Relaxed point defects in TaZr2Si2 (P4/mbm)

Each is one defect in a periodic cell, named by the atoms that it adds and removes. Nearby atoms may have rearranged, and its site needn't be the most stable one. Unless it was free, the lattice is the bulk crystal's, which may come from another functional.

One Zr vacancy (Si24Ta12Zr23), relaxed in PBEsol:
59
Lattice="6.8202 6.8202 0 -6.8202 6.8202 0 0 0 11.1121" pbc="T T T"
Ta 0.001 0.005 0.004
Si 0.872 2.587 0.031
Ta -3.405 3.411 0.004
Si -0.823 4.282 0.031
Ta 0 6.834 0.004
Si 4.245 7.655 0.005
Ta -3.397 10.23 0.004
Si 2.482 5.892 0.123
Zr -1.197 2.214 1.852
Zr -2.215 5.634 1.852
Zr 4.615 5.616 1.852
Zr -4.597 8.015 1.852
Zr 2.206 8.025 1.852
Zr -1.197 9.034 1.852
Zr 1.2 11.43 1.852
Si 2.482 5.892 3.581
Ta 0.001 0.005 3.7
Si 0.872 2.587 3.673
Ta -3.405 3.411 3.7
Si -0.823 4.282 3.673
Si -4.265 5.966 3.708
Ta 0 6.834 3.7
Si -2.553 7.678 3.711
Si 4.245 7.655 3.699
Si 0.855 9.375 3.705
Ta -3.397 10.23 3.7
Si -0.855 11.085 3.705
Zr -1.187 2.223 5.536
Zr -2.214 5.618 5.55
Zr 4.595 5.629 5.542
Zr -4.613 8.017 5.55
Zr 2.219 8.005 5.542
Zr 1.203 4.613 5.555
Zr -1.195 9.035 5.566
Zr 1.195 11.425 5.552
Ta -0.001 0.002 7.408
Si 0.853 2.555 7.408
Ta -3.408 3.409 7.408
Si -0.855 4.263 7.408
Si -4.265 5.965 7.408
Si 2.559 5.969 7.408
Ta -0.002 6.824 7.408
Si -2.56 7.671 7.408
Si 4.272 7.682 7.408
Si 0.868 9.375 7.408
Ta -3.407 10.228 7.408
Si -0.856 11.098 7.408
Zr -1.195 9.035 9.25
Zr -1.187 2.223 9.28
Zr 1.203 4.613 9.261
Zr -2.214 5.618 9.266
Zr 4.595 5.629 9.274
Zr -4.613 8.017 9.266
Zr 2.219 8.005 9.274
Zr 1.195 11.425 9.264
Si -4.265 5.966 11.108
Si -2.553 7.678 11.105
Si 0.855 9.375 11.111
Si -0.855 11.085 11.111

One Ta vacancy (Si24Ta11Zr24), relaxed in PBEsol:
59
Lattice="6.8202 6.8202 0 -6.8202 6.8202 0 0 0 11.1121" pbc="T T T"
Si 0.865 2.59 0
Ta -3.41 3.41 0
Ta 3.41 3.41 0
Si -0.843 4.268 0
Si -4.231 5.955 0
Si 2.553 5.977 0
Ta 0 6.82 0
Si -2.553 7.664 0
Si 4.231 7.686 0
Si 0.843 9.373 0
Si -0.865 11.051 0
Zr -1.186 2.213 1.847
Zr 1.201 4.614 1.846
Zr -2.206 5.619 1.846
Zr 4.607 5.635 1.847
Zr -4.607 8.006 1.847
Zr 2.206 8.021 1.846
Zr -1.201 9.027 1.846
Zr 1.186 11.427 1.847
Si 0.858 2.549 3.699
Ta -3.41 3.41 3.684
Ta 3.41 3.41 3.684
Si -0.857 4.259 3.698
Si -4.272 5.963 3.699
Si 2.561 5.963 3.698
Ta 0 6.82 3.704
Si -2.561 7.677 3.698
Si 4.272 7.678 3.699
Si 0.857 9.381 3.698
Si -0.858 11.092 3.699
Ta 0 0 3.799
Zr -1.2 2.221 5.556
Zr 1.196 4.605 5.556
Zr -2.215 5.624 5.556
Zr 4.6 5.621 5.556
Zr -4.6 8.02 5.556
Zr 2.215 8.016 5.556
Zr -1.196 9.035 5.556
Zr 1.2 11.42 5.556
Ta 0 0 7.313
Si 0.858 2.549 7.413
Ta -3.41 3.41 7.428
Ta 3.41 3.41 7.428
Si -0.857 4.259 7.414
Si -4.272 5.963 7.413
Si 2.561 5.963 7.414
Ta 0 6.82 7.408
Si -2.561 7.677 7.414
Si 4.272 7.678 7.413
Si 0.857 9.381 7.414
Si -0.858 11.092 7.413
Zr -1.186 2.213 9.265
Zr 1.201 4.614 9.266
Zr -2.206 5.619 9.266
Zr 4.607 5.635 9.265
Zr -4.607 8.006 9.265
Zr 2.206 8.021 9.266
Zr -1.201 9.027 9.266
Zr 1.186 11.427 9.265

One Si vacancy (Si23Ta12Zr24), relaxed in PBEsol:
59
Lattice="6.8202 6.8202 0 -6.8202 6.8202 0 0 0 11.1121" pbc="T T T"
Si 0.863 2.567 0
Ta -3.411 3.412 0
Si -0.843 4.273 0
Si -4.265 5.965 0
Ta -6.819 6.819 0
Ta -0.015 6.814 0
Si 4.229 7.639 0
Si -2.55 7.68 0
Si 0.853 9.36 0
Ta -3.416 10.215 0
Si -0.871 11.084 0
Zr -1.192 2.218 1.83
Zr 1.203 4.613 1.833
Zr -2.216 5.627 1.843
Zr 4.609 5.629 1.845
Zr -4.604 8.015 1.843
Zr 2.219 8.019 1.845
Zr -1.194 9.036 1.849
Zr 1.194 11.425 1.848
Si 0.856 2.56 3.693
Ta 3.407 3.415 3.699
Si -0.851 4.266 3.693
Si -4.265 5.965 3.705
Si 2.559 5.969 3.676
Ta 0.005 6.817 3.699
Ta 6.814 6.816 3.686
Si -2.551 7.679 3.702
Si 4.272 7.682 3.696
Si 0.858 9.371 3.699
Ta 3.406 10.224 3.686
Si -0.86 11.088 3.699
Zr -1.192 2.219 5.556
Zr 1.2 4.61 5.556
Zr -2.209 5.628 5.556
Zr 4.604 5.633 5.556
Zr -4.602 8.021 5.556
Zr 2.222 8.015 5.556
Zr -1.194 9.036 5.556
Zr 1.195 11.425 5.556
Si 0.856 2.56 7.419
Ta 3.407 3.415 7.413
Si -0.851 4.266 7.419
Si -4.265 5.965 7.407
Si 2.559 5.969 7.436
Ta 0.005 6.817 7.413
Ta 6.814 6.816 7.426
Si -2.551 7.679 7.41
Si 4.272 7.682 7.416
Si 0.858 9.371 7.413
Ta 3.406 10.224 7.426
Si -0.86 11.088 7.413
Zr -1.192 2.218 9.282
Zr 1.203 4.613 9.279
Zr -2.216 5.627 9.269
Zr 4.609 5.629 9.267
Zr -4.604 8.015 9.269
Zr 2.219 8.019 9.267
Zr -1.194 9.036 9.263
Zr 1.194 11.425 9.264
